Relaxed structures from a DFT study of Al(acac) adsorbed on Al-terminated RuAl(100)

They can include metastable forms and reference structures, such as a clean host or a free molecule. Learned potentials proposed many of the starting structures, and made any amorphous part.

A slab (Al49C5H7O2Ru36), relaxed in rev-vdW-DF2 with the first 48 atoms held:
99
Lattice="10.7907 0 0 -4.1503 9.9606 0 0 0 27.5" pbc="T T F"
Al 0 0 6
Al 4.15 0.83 6
Al 8.3 1.66 6
Al 1.66 2.49 6
Al 5.81 3.32 6
Al -0.83 4.15 6
Al 3.32 4.98 6
Al 7.471 5.81 6
Al 0.83 6.64 6
Al 4.98 7.471 6
Al -1.66 8.3 6
Al 2.49 9.131 6
Ru 2.075 0.415 7.496
Ru 6.225 1.245 7.496
Ru -0.415 2.075 7.496
Ru 3.735 2.905 7.496
Ru 7.886 3.735 7.496
Ru 1.245 4.565 7.496
Ru 5.395 5.395 7.496
Ru -1.245 6.225 7.496
Ru 2.905 7.056 7.496
Ru 7.055 7.886 7.496
Ru 0.415 8.716 7.496
Ru 4.565 9.546 7.496
Al 0 0 8.993
Al 4.15 0.83 8.993
Al 8.3 1.66 8.993
Al 1.66 2.49 8.993
Al 5.81 3.32 8.993
Al -0.83 4.15 8.993
Al 3.32 4.98 8.993
Al 7.471 5.81 8.993
Al 0.83 6.64 8.993
Al 4.98 7.471 8.993
Al -1.66 8.3 8.993
Al 2.49 9.131 8.993
Ru 2.075 0.415 10.489
Ru 6.225 1.245 10.489
Ru -0.415 2.075 10.489
Ru 3.735 2.905 10.489
Ru 7.886 3.735 10.489
Ru 1.245 4.565 10.489
Ru 5.395 5.395 10.489
Ru -1.245 6.225 10.489
Ru 2.905 7.056 10.489
Ru 7.055 7.886 10.489
Ru 0.415 8.716 10.489
Ru 4.565 9.546 10.489
Al 4.16 0.831 11.983
Al 8.309 1.637 11.971
Al 1.659 2.487 11.976
Al 5.792 3.315 11.967
Al -0.813 4.158 11.975
Al 3.307 4.979 11.969
Al 7.48 5.825 11.983
Al 0.812 6.639 11.982
Al 4.982 7.491 11.97
Al -1.666 8.294 11.987
Al 2.487 9.143 11.979
Al -4.138 9.945 11.988
Ru 7.883 3.717 13.431
Ru 2.103 0.412 13.549
Ru 6.248 1.281 13.544
Ru -0.416 2.07 13.53
Ru 3.74 2.9 13.524
Ru 1.233 4.565 13.547
Ru 5.398 5.414 13.474
Ru 2.889 7.066 13.518
Ru 0.413 8.73 13.535
Ru 4.561 9.555 13.541
Ru -1.276 6.206 13.573
Ru 7.062 7.843 13.577
Al 1.666 2.49 14.796
Al 5.807 3.408 14.839
Al -0.885 4.12 14.832
Al 3.338 4.985 14.766
Al 0.809 6.646 14.801
Al 4.967 7.462 14.79
Al -1.654 8.287 14.825
Al 2.486 9.153 14.812
Al -4.142 9.945 14.782
Al 4.206 0.858 14.878
Al 8.328 1.688 14.899
Al 7.438 5.684 14.991
O 6.124 3.616 16.662
O 8.181 1.906 16.775
C 7.08 4.732 16.914
Al 6.262 1.791 17.191
H 0.013 1.961 17.337
C 8.903 2.976 17.32
C 8.367 4.23 17.409
H 5.481 6.1 17.442
H -1.807 4.971 17.929
C 6.402 5.687 17.887
C -0.635 2.543 18.015
H 7.067 6.53 18.13
H -0.068 3.403 18.394
H 6.12 5.18 18.828
H 9.903 1.883 18.863

A slab (Al49C5H7O2Ru36), relaxed in rev-vdW-DF2 with the first 48 atoms held:
99
Lattice="10.7907 0 0 -4.1503 9.9606 0 0 0 27.5" pbc="T T F"
Al 0 0 6
Al 4.15 0.83 6
Al 8.3 1.66 6
Al 1.66 2.49 6
Al 5.81 3.32 6
Al -0.83 4.15 6
Al 3.32 4.98 6
Al 7.471 5.81 6
Al 0.83 6.64 6
Al 4.98 7.471 6
Al -1.66 8.3 6
Al 2.49 9.131 6
Ru 2.075 0.415 7.496
Ru 6.225 1.245 7.496
Ru -0.415 2.075 7.496
Ru 3.735 2.905 7.496
Ru 7.886 3.735 7.496
Ru 1.245 4.565 7.496
Ru 5.395 5.395 7.496
Ru -1.245 6.225 7.496
Ru 2.905 7.056 7.496
Ru 7.055 7.886 7.496
Ru 0.415 8.716 7.496
Ru 4.565 9.546 7.496
Al 0 0 8.993
Al 4.15 0.83 8.993
Al 8.3 1.66 8.993
Al 1.66 2.49 8.993
Al 5.81 3.32 8.993
Al -0.83 4.15 8.993
Al 3.32 4.98 8.993
Al 7.471 5.81 8.993
Al 0.83 6.64 8.993
Al 4.98 7.471 8.993
Al -1.66 8.3 8.993
Al 2.49 9.131 8.993
Ru 2.075 0.415 10.489
Ru 6.225 1.245 10.489
Ru -0.415 2.075 10.489
Ru 3.735 2.905 10.489
Ru 7.886 3.735 10.489
Ru 1.245 4.565 10.489
Ru 5.395 5.395 10.489
Ru -1.245 6.225 10.489
Ru 2.905 7.056 10.489
Ru 7.055 7.886 10.489
Ru 0.415 8.716 10.489
Ru 4.565 9.546 10.489
Al 4.14 0.815 11.983
Al 8.326 1.661 11.971
Al 1.642 2.481 11.97
Al 5.808 3.339 11.967
Al -0.843 4.148 11.979
Al 3.317 4.993 11.969
Al 7.474 5.801 11.983
Al 0.825 6.657 11.982
Al 4.984 7.472 11.976
Al -1.656 8.309 11.987
Al 2.49 9.111 11.975
Al -4.131 9.955 11.988
Ru 6.242 1.254 13.431
Ru -0.425 2.076 13.541
Ru 3.719 2.895 13.475
Ru 7.861 3.7 13.544
Ru 1.23 4.576 13.518
Ru 5.402 5.392 13.525
Ru -1.258 6.221 13.535
Ru 2.901 7.067 13.547
Ru 7.069 7.861 13.549
Ru 4.57 9.548 13.529
Ru 2.117 0.425 13.576
Ru 0.422 8.751 13.572
Al 1.663 2.505 14.79
Al 5.729 3.288 14.841
Al -0.853 4.145 14.812
Al 3.322 4.962 14.766
Al 0.818 6.658 14.801
Al 4.982 7.465 14.795
Al -1.645 8.3 14.824
Al 2.497 9.193 14.833
Al -4.133 9.959 14.782
Al 8.286 1.624 14.899
Al 7.466 5.749 14.877
Al 4.256 0.906 14.99
O 5.66 2.909 16.665
O 8.031 1.669 16.775
C 4.999 1.595 16.914
Al 7.396 3.482 17.196
C 7.322 0.588 17.316
H 4.853 9.2 17.341
C 5.958 0.599 17.404
H 3.122 2.542 17.446
C 3.857 1.849 17.889
H 1.362 9.703 17.922
C 4.054 9.561 18.013
H 3.334 0.91 18.128
H 3.482 8.697 18.377
H 4.217 2.301 18.831
H 8.701 0.084 18.871

A slab (Al49C5H7O2Ru36), relaxed in rev-vdW-DF2 with the first 48 atoms held:
99
Lattice="10.7907 0 0 -4.1503 9.9606 0 0 0 27.5" pbc="T T F"
Al 0 0 6
Al 4.15 0.83 6
Al 8.3 1.66 6
Al 1.66 2.49 6
Al 5.81 3.32 6
Al -0.83 4.15 6
Al 3.32 4.98 6
Al 7.471 5.81 6
Al 0.83 6.64 6
Al 4.98 7.471 6
Al -1.66 8.3 6
Al 2.49 9.131 6
Ru 2.075 0.415 7.496
Ru 6.225 1.245 7.496
Ru -0.415 2.075 7.496
Ru 3.735 2.905 7.496
Ru 7.886 3.735 7.496
Ru 1.245 4.565 7.496
Ru 5.395 5.395 7.496
Ru -1.245 6.225 7.496
Ru 2.905 7.056 7.496
Ru 7.055 7.886 7.496
Ru 0.415 8.716 7.496
Ru 4.565 9.546 7.496
Al 0 0 8.993
Al 4.15 0.83 8.993
Al 8.3 1.66 8.993
Al 1.66 2.49 8.993
Al 5.81 3.32 8.993
Al -0.83 4.15 8.993
Al 3.32 4.98 8.993
Al 7.471 5.81 8.993
Al 0.83 6.64 8.993
Al 4.98 7.471 8.993
Al -1.66 8.3 8.993
Al 2.49 9.131 8.993
Ru 2.075 0.415 10.489
Ru 6.225 1.245 10.489
Ru -0.415 2.075 10.489
Ru 3.735 2.905 10.489
Ru 7.886 3.735 10.489
Ru 1.245 4.565 10.489
Ru 5.395 5.395 10.489
Ru -1.245 6.225 10.489
Ru 2.905 7.056 10.489
Ru 7.055 7.886 10.489
Ru 0.415 8.716 10.489
Ru 4.565 9.546 10.489
Al 0.018 0.002 11.982
Al 4.14 0.815 11.983
Al 8.314 1.662 11.969
Al 1.643 2.482 11.975
Al 5.829 3.325 11.967
Al -0.829 4.154 11.976
Al 3.312 5.004 11.971
Al 7.46 5.81 11.983
Al 0.818 6.656 11.988
Al 4.984 7.458 11.979
Al -1.654 8.307 11.987
Al 2.489 9.11 11.97
Ru 3.738 2.923 13.431
Ru 6.223 1.226 13.474
Ru -0.403 2.075 13.547
Ru 7.881 3.741 13.524
Ru 1.246 4.571 13.53
Ru 5.373 5.36 13.544
Ru -1.273 6.229 13.55
Ru 2.91 7.046 13.541
Ru 7.057 7.871 13.535
Ru 4.581 9.535 13.518
Ru 2.106 0.435 13.573
Ru 0.409 8.758 13.577
Al 8.283 1.655 14.766
Al 1.715 2.521 14.833
Al 5.813 3.232 14.839
Al -0.836 4.15 14.796
Al 0.823 6.656 14.782
Al 4.985 7.448 14.812
Al -1.666 8.314 14.825
Al 2.503 9.139 14.79
Al -4.129 9.956 14.802
Al 3.293 4.952 14.899
Al 7.415 5.783 14.879
Al 4.182 0.957 14.991
O 5.495 3.024 16.662
O 3.438 4.735 16.775
C 4.538 1.909 16.914
Al 5.357 4.85 17.189
C 2.716 3.666 17.32
H 0.822 4.694 17.349
H 6.137 0.542 17.442
C 3.251 2.411 17.408
C 5.216 0.954 17.888
H 2.635 1.669 17.928
C 1.467 4.1 18.019
H 4.55 0.11 18.13
H 0.893 3.239 18.39
H 5.496 1.461 18.828
H 1.725 4.749 18.874

A slab (Al49C5H7O2Ru36), relaxed in rev-vdW-DF2 with the first 48 atoms held:
99
Lattice="10.7907 0 0 -4.1503 9.9606 0 0 0 27.5" pbc="T T F"
Al 0 0 6
Al 4.15 0.83 6
Al 8.3 1.66 6
Al 1.66 2.49 6
Al 5.81 3.32 6
Al -0.83 4.15 6
Al 3.32 4.98 6
Al 7.471 5.81 6
Al 0.83 6.64 6
Al 4.98 7.471 6
Al -1.66 8.3 6
Al 2.49 9.131 6
Ru 2.075 0.415 7.496
Ru 6.225 1.245 7.496
Ru -0.415 2.075 7.496
Ru 3.735 2.905 7.496
Ru 7.886 3.735 7.496
Ru 1.245 4.565 7.496
Ru 5.395 5.395 7.496
Ru -1.245 6.225 7.496
Ru 2.905 7.056 7.496
Ru 7.055 7.886 7.496
Ru 0.415 8.716 7.496
Ru 4.565 9.546 7.496
Al 0 0 8.993
Al 4.15 0.83 8.993
Al 8.3 1.66 8.993
Al 1.66 2.49 8.993
Al 5.81 3.32 8.993
Al -0.83 4.15 8.993
Al 3.32 4.98 8.993
Al 7.471 5.81 8.993
Al 0.83 6.64 8.993
Al 4.98 7.471 8.993
Al -1.66 8.3 8.993
Al 2.49 9.131 8.993
Ru 2.075 0.415 10.489
Ru 6.225 1.245 10.489
Ru -0.415 2.075 10.489
Ru 3.735 2.905 10.489
Ru 7.886 3.735 10.489
Ru 1.245 4.565 10.489
Ru 5.395 5.395 10.489
Ru -1.245 6.225 10.489
Ru 2.905 7.056 10.489
Ru 7.055 7.886 10.489
Ru 0.415 8.716 10.489
Ru 4.565 9.546 10.489
Al 0.001 0.013 11.979
Al 4.148 0.833 11.978
Al 8.319 1.667 11.987
Al 1.662 2.487 11.987
Al 5.818 3.325 11.985
Al -0.844 4.136 11.977
Al 3.324 4.981 11.994
Al 7.452 5.799 11.978
Al 0.833 6.63 11.957
Al 4.98 7.458 11.976
Al -1.67 8.315 11.965
Al 2.498 9.138 11.967
Ru 2.07 0.452 13.542
Ru 6.225 1.26 13.525
Ru 3.75 2.904 13.501
Ru 1.248 4.546 13.5
Ru -1.261 6.23 13.506
Ru 2.905 7.052 13.523
Ru 7.051 7.89 13.516
Ru 0.412 8.707 13.481
Ru 4.575 9.544 13.528
Ru -0.369 2.085 13.589
Ru 7.864 3.729 13.558
Ru 5.366 5.366 13.568
Al 0.822 6.635 14.744
Al 4.162 0.757 14.84
Al 8.306 1.657 14.796
Al -0.827 4.167 14.782
Al 7.448 5.813 14.791
Al 4.975 7.452 14.797
Al -1.656 8.319 14.778
Al 2.477 9.132 14.776
Al -4.133 9.958 14.819
Al 1.773 2.572 15.015
Al 5.777 3.315 14.96
Al 3.26 5.007 14.973
O 2.496 3.05 16.834
O 5.394 3.172 16.826
C 2.804 4.525 16.967
H 0.67 4.956 17.039
Al 3.944 1.938 17.107
C 1.585 5.157 17.618
C 5.227 4.241 17.708
H 1.71 6.251 17.695
C 4.003 4.803 17.808
H 7.285 4.808 17.826
C 6.442 4.579 18.501
H 3.9 5.615 18.534
H 1.426 4.759 18.637
H 6.76 3.725 19.123
H 6.264 5.446 19.151

A slab (Al49C5H7O2Ru36), relaxed in rev-vdW-DF2 with the first 48 atoms held:
99
Lattice="10.7907 0 0 -4.1503 9.9606 0 0 0 27.5" pbc="T T F"
Al 0 0 6
Al 4.15 0.83 6
Al 8.3 1.66 6
Al 1.66 2.49 6
Al 5.81 3.32 6
Al -0.83 4.15 6
Al 3.32 4.98 6
Al 7.471 5.81 6
Al 0.83 6.64 6
Al 4.98 7.471 6
Al -1.66 8.3 6
Al 2.49 9.131 6
Ru 2.075 0.415 7.496
Ru 6.225 1.245 7.496
Ru -0.415 2.075 7.496
Ru 3.735 2.905 7.496
Ru 7.886 3.735 7.496
Ru 1.245 4.565 7.496
Ru 5.395 5.395 7.496
Ru -1.245 6.225 7.496
Ru 2.905 7.056 7.496
Ru 7.055 7.886 7.496
Ru 0.415 8.716 7.496
Ru 4.565 9.546 7.496
Al 0 0 8.993
Al 4.15 0.83 8.993
Al 8.3 1.66 8.993
Al 1.66 2.49 8.993
Al 5.81 3.32 8.993
Al -0.83 4.15 8.993
Al 3.32 4.98 8.993
Al 7.471 5.81 8.993
Al 0.83 6.64 8.993
Al 4.98 7.471 8.993
Al -1.66 8.3 8.993
Al 2.49 9.131 8.993
Ru 2.075 0.415 10.489
Ru 6.225 1.245 10.489
Ru -0.415 2.075 10.489
Ru 3.735 2.905 10.489
Ru 7.886 3.735 10.489
Ru 1.245 4.565 10.489
Ru 5.395 5.395 10.489
Ru -1.245 6.225 10.489
Ru 2.905 7.056 10.489
Ru 7.055 7.886 10.489
Ru 0.415 8.716 10.489
Ru 4.565 9.546 10.489
Al 4.16 0.816 11.951
Al 8.297 1.653 11.966
Al 1.656 2.492 11.952
Al 5.814 3.327 11.964
Al -0.836 4.149 11.953
Al 3.316 5.013 11.995
Al 7.458 5.809 11.956
Al 0.86 6.65 11.988
Al 4.956 7.47 12.007
Al -1.65 8.306 11.958
Al 2.499 9.104 12.02
Al 6.63 9.957 11.963
Ru 2.076 0.422 13.509
Ru 6.225 1.247 13.528
Ru -0.413 2.09 13.501
Ru 3.736 2.884 13.476
Ru 7.884 3.737 13.522
Ru 1.237 4.571 13.507
Ru 5.39 5.417 13.528
Ru -1.264 6.217 13.486
Ru 7.076 7.891 13.515
Ru 0.436 8.719 13.519
Ru 4.548 9.532 13.532
Ru 2.912 7.06 13.882
Al 10.778 0.022 14.752
Al 4.143 0.821 14.767
Al 8.316 1.647 14.776
Al 1.657 2.49 14.778
Al 5.807 3.326 14.771
Al -0.834 4.149 14.787
Al 3.344 4.821 14.834
Al 7.468 5.806 14.782
Al 0.686 6.637 14.812
Al -1.64 8.313 14.764
Al 5.152 7.544 14.94
Al 2.456 9.288 15.055
Al 2.974 7.001 16.365
O 4.702 7.509 16.832
C 2.357 9.065 17.227
H 0.288 9.721 17.299
H 5.634 1.077 17.548
H 6.926 8.858 17.505
O 1.962 7.681 17.604
C 4.792 8.644 17.654
C 5.412 0.017 17.753
C 3.69 9.401 17.826
C 6.132 8.832 18.275
H 7.925 0.324 18.467
H 1.154 9.847 18.845
H 6.374 7.99 18.945
H 6.169 9.764 18.853
